Relaxed structures: Fm-3m CaO(100) on Cmc21 Sr2Nb2O7(010)

6 cells of CaO(100) on 3 of Sr2Nb2O7(010), with [011] along [10-1]; the film is strained by +2.7% and −4.1% in the plane and +0.4% along its normal. The learned potential PET-MAD placed the film on the substrate, for up to three pairs of terminations. DFT then relaxed up to 6 Å on each side of the interface, with the rest of the substrate held and the rest of the film rigid, and the same atoms of each slab alone.

The interface (48 Ca, 24 Nb, 132 O and 24 Sr atoms), relaxed in r2SCAN+rVV10:
228
Lattice="3.9609 5.7132 0 -7.9218 5.7132 0 0 0 57.6" pbc="T T F"
O 0.003 1.044 6.907
O -3.958 6.757 6.907
O 0.003 6.757 6.907
O -3.958 3.892 7.285
O 0.003 3.892 7.285
O -3.958 9.605 7.285
Sr -1.979 2.408 7.596
Sr -5.94 8.121 7.596
Sr -1.979 8.121 7.596
Nb -3.956 5.456 8.179
Nb 0.005 5.456 8.179
Nb -3.956 11.169 8.179
O -5.94 5.666 8.561
O -1.979 5.666 8.561
O 1.982 5.666 8.561
O 0.002 1.749 9.588
O -3.959 7.462 9.588
O 0.002 7.462 9.588
O -3.959 4.607 10.133
O 0.002 4.607 10.133
O -3.959 10.32 10.133
Nb -3.949 2.877 11.043
Nb 0.012 2.877 11.043
Nb -3.949 8.59 11.043
Sr -5.936 5.734 11.195
Sr -1.975 5.734 11.195
Sr 1.986 5.734 11.195
O -1.979 2.993 11.278
O 1.982 2.993 11.278
O -1.979 8.706 11.278
O 0 1.424 12.384
O -3.961 7.137 12.384
O 0 7.137 12.384
O -3.961 4.28 12.8
O 0 4.28 12.8
O -3.961 9.994 12.8
O -5.941 5.855 13.895
O -1.98 5.855 13.895
O 1.981 5.855 13.895
Sr -1.98 2.875 13.97
Sr 1.981 2.875 13.97
Sr -1.98 8.588 13.97
Nb 0 0.006 14.146
Nb -3.961 5.72 14.146
Nb 0 5.72 14.146
O 0 1.74 15.064
O -3.961 7.453 15.064
O 0 7.453 15.064
O -3.961 4.558 15.567
O 0 4.558 15.567
O -3.961 10.271 15.567
O -1.98 2.883 16.62
O 1.981 2.883 16.62
O -1.98 8.596 16.62
Nb 0 2.689 16.922
Nb -3.961 8.402 16.922
Nb 0 8.402 16.922
O 0 1.18 17.934
O -3.961 6.893 17.934
O 0 6.893 17.934
Sr -5.941 5.352 18.09
Sr -1.98 5.352 18.09
Sr 1.981 5.352 18.09
O -3.961 3.9 18.335
O 0 3.899 18.335
O -3.961 9.613 18.335
O -5.941 6.756 20.176
O -1.981 6.756 20.176
O 1.981 6.756 20.176
Sr 0 2.495 20.421
Sr -3.961 8.209 20.421
Sr 0 8.209 20.421
O -1.98 4.036 20.578
O 1.981 4.036 20.578
O -1.98 9.749 20.578
Nb -5.941 5.546 21.589
Nb -1.98 5.546 21.589
Nb 1.981 5.546 21.589
O 0 0.026 21.891
O -3.961 5.739 21.891
O 0 5.739 21.891
O -1.981 1.701 22.944
O -5.941 7.414 22.944
O -1.981 7.414 22.944
O -5.941 4.597 23.447
O -1.98 4.597 23.447
O 1.981 4.597 23.447
Nb -1.98 2.863 24.365
Nb 1.981 2.863 24.365
Nb -1.98 8.576 24.365
Sr 0 0.018 24.541
Sr -3.961 5.731 24.541
Sr 0 5.731 24.541
O -3.961 2.999 24.616
O 0 2.998 24.616
O -3.961 8.712 24.616
O -5.941 7.137 25.711
O -1.98 7.137 25.711
O 1.981 7.137 25.711
O -1.98 4.28 26.127
O 1.981 4.28 26.127
O -1.98 9.994 26.127
O -0.016 0.122 27.23
O 0.01 5.895 27.169
Sr -3.948 2.872 27.269
O -3.954 5.84 27.286
Sr -3.971 8.583 27.29
Sr 0.003 2.907 27.365
Nb -5.957 5.747 27.461
Nb -1.953 5.743 27.459
Nb 1.969 5.723 27.47
O -1.979 7.462 28.346
O -1.956 1.734 28.418
O -5.981 7.433 28.439
O 1.857 4.514 28.855
O -5.937 4.609 28.902
O -1.858 4.588 28.904
O -3.97 2.958 29.823
O -3.934 8.52 29.841
O 0.001 2.712 30.23
Nb -2.034 2.615 30.326
Nb -1.949 8.428 30.253
Nb -5.834 8.456 30.349
Sr -3.902 5.425 30.638
Sr -7.798 5.648 31.212
O -1.872 6.866 31.161
Sr -0.087 5.18 31.259
O 1.801 6.804 31.254
O -5.692 6.944 31.376
O -2.195 3.939 31.605
O 2.146 4.081 31.572
O -2.074 9.69 31.56
O -7.566 5.844 33.702
O -0.207 4.938 33.759
Ca -3.188 9.127 33.922
Ca 0.083 2.518 34.002
Ca -2.562 4.382 33.973
Ca 2.063 5.34 33.995
Ca -5.201 6.359 33.955
O -2.912 6.779 34.038
Ca -0.572 7.35 34.001
O -2.215 2.019 34.141
O -4.826 3.965 34.114
O -5.529 8.673 34.161
O 0.084 2.511 36.34
O -3.203 9.206 36.348
Ca -2.229 2.04 36.388
Ca -4.858 3.955 36.38
O -2.517 4.431 36.38
Ca -0.242 4.902 36.374
O 2.069 5.365 36.363
Ca -7.508 5.833 36.37
O -5.229 6.31 36.369
Ca -2.898 6.794 36.356
O -0.585 7.247 36.354
Ca -5.511 8.693 36.389
O -2.224 2.036 38.765
Ca 0.087 2.512 38.765
O -4.864 3.94 38.765
Ca -2.554 4.416 38.765
O -0.243 4.893 38.765
Ca 2.067 5.369 38.765
O -7.505 5.845 38.765
Ca -5.194 6.321 38.765
O -2.884 6.797 38.765
Ca -0.573 7.273 38.765
O -5.524 8.701 38.765
Ca -3.214 9.177 38.765
Ca -2.224 2.036 41.172
O 0.087 2.512 41.172
Ca -4.864 3.94 41.172
O -2.554 4.416 41.172
Ca -0.243 4.893 41.172
O 2.067 5.369 41.172
Ca -7.505 5.845 41.172
O -5.194 6.321 41.172
Ca -2.884 6.797 41.172
O -0.573 7.273 41.172
Ca -5.524 8.701 41.172
O -3.214 9.177 41.172
O -2.224 2.036 43.58
Ca 0.087 2.512 43.58
O -4.864 3.94 43.58
Ca -2.554 4.416 43.58
O -0.243 4.893 43.58
Ca 2.067 5.369 43.58
O -7.505 5.845 43.58
Ca -5.194 6.321 43.58
O -2.884 6.797 43.58
Ca -0.573 7.273 43.58
O -5.524 8.701 43.58
Ca -3.214 9.177 43.58
Ca -2.224 2.036 45.987
O 0.087 2.512 45.987
Ca -4.864 3.94 45.987
O -2.554 4.416 45.987
Ca -0.243 4.893 45.987
O 2.067 5.369 45.987
Ca -7.505 5.845 45.987
O -5.194 6.321 45.987
Ca -2.884 6.797 45.987
O -0.573 7.273 45.987
Ca -5.524 8.701 45.987
O -3.214 9.177 45.987
O -2.224 2.036 48.371
Ca 0.088 2.512 48.383
O -4.865 3.941 48.371
Ca -2.553 4.417 48.383
O -0.244 4.893 48.371
Ca 2.068 5.369 48.383
O -7.505 5.845 48.371
Ca -5.194 6.321 48.383
O -2.884 6.797 48.371
Ca -0.573 7.273 48.383
O -5.525 8.701 48.371
Ca -3.213 9.178 48.383
O 0.087 2.51 50.722
O -2.554 4.415 50.722
O 2.067 5.367 50.722
O -5.194 6.319 50.722
O -0.573 7.271 50.722
O -3.214 9.176 50.722
Ca -2.223 2.035 50.756
Ca -4.864 3.94 50.756
Ca -0.243 4.892 50.756
Ca -7.504 5.844 50.756
Ca -2.883 6.796 50.756
Ca -5.524 8.701 50.756

The strained slab of Fm-3m CaO(100) alone (48 Ca and 48 O atoms), relaxed in r2SCAN+rVV10:
96
Lattice="3.9609 5.7132 0 -7.9218 5.7132 0 0 0 30.24" pbc="T T F"
O -2.217 2.027 6.773
Ca 0.093 2.503 6.75
O -4.858 3.931 6.773
Ca -2.547 4.408 6.75
O -0.237 4.884 6.773
Ca 2.074 5.36 6.75
O -7.498 5.836 6.773
Ca -5.188 6.312 6.75
O -2.877 6.788 6.773
Ca -0.567 7.264 6.75
O -5.518 8.692 6.773
Ca -3.207 9.169 6.75
Ca -2.217 2.027 9.117
O 0.093 2.503 9.107
Ca -4.858 3.932 9.117
O -2.547 4.408 9.107
Ca -0.237 4.884 9.117
O 2.074 5.36 9.107
Ca -7.498 5.836 9.117
O -5.188 6.312 9.107
Ca -2.877 6.788 9.117
O -0.567 7.264 9.107
Ca -5.518 8.693 9.117
O -3.208 9.169 9.107
O -2.217 2.028 11.509
Ca 0.093 2.504 11.509
O -4.858 3.932 11.509
Ca -2.547 4.408 11.509
O -0.237 4.884 11.509
Ca 2.074 5.36 11.509
O -7.499 5.836 11.509
Ca -5.188 6.312 11.509
O -2.877 6.789 11.509
Ca -0.567 7.265 11.509
O -5.518 8.693 11.509
Ca -3.207 9.169 11.509
Ca -2.217 2.028 13.917
O 0.093 2.504 13.917
Ca -4.858 3.932 13.917
O -2.547 4.408 13.917
Ca -0.237 4.884 13.917
O 2.074 5.36 13.917
Ca -7.499 5.836 13.917
O -5.188 6.312 13.917
Ca -2.877 6.789 13.917
O -0.567 7.265 13.917
Ca -5.518 8.693 13.917
O -3.207 9.169 13.917
O -2.217 2.028 16.324
Ca 0.093 2.504 16.324
O -4.858 3.932 16.324
Ca -2.547 4.408 16.324
O -0.237 4.884 16.324
Ca 2.074 5.36 16.324
O -7.499 5.836 16.324
Ca -5.188 6.312 16.324
O -2.877 6.789 16.324
Ca -0.567 7.265 16.324
O -5.518 8.693 16.324
Ca -3.207 9.169 16.324
Ca -2.217 2.028 18.731
O 0.093 2.504 18.731
Ca -4.858 3.932 18.731
O -2.547 4.408 18.731
Ca -0.237 4.884 18.731
O 2.074 5.36 18.731
Ca -7.499 5.836 18.731
O -5.188 6.312 18.731
Ca -2.877 6.789 18.731
O -0.567 7.265 18.731
Ca -5.518 8.693 18.731
O -3.207 9.169 18.731
O -2.218 2.028 21.116
Ca 0.094 2.504 21.127
O -4.858 3.932 21.116
Ca -2.547 4.408 21.127
O -0.237 4.884 21.116
Ca 2.074 5.361 21.127
O -7.499 5.837 21.116
Ca -5.187 6.313 21.127
O -2.878 6.789 21.116
Ca -0.566 7.265 21.127
O -5.519 8.693 21.116
Ca -3.207 9.169 21.127
Ca -2.217 2.027 23.5
O 0.093 2.502 23.466
Ca -4.857 3.931 23.5
O -2.548 4.406 23.466
Ca -0.236 4.883 23.5
O 2.074 5.358 23.466
Ca -7.498 5.836 23.5
O -5.188 6.311 23.466
Ca -2.877 6.788 23.5
O -0.567 7.263 23.466
Ca -5.518 8.692 23.5
O -3.208 9.167 23.466
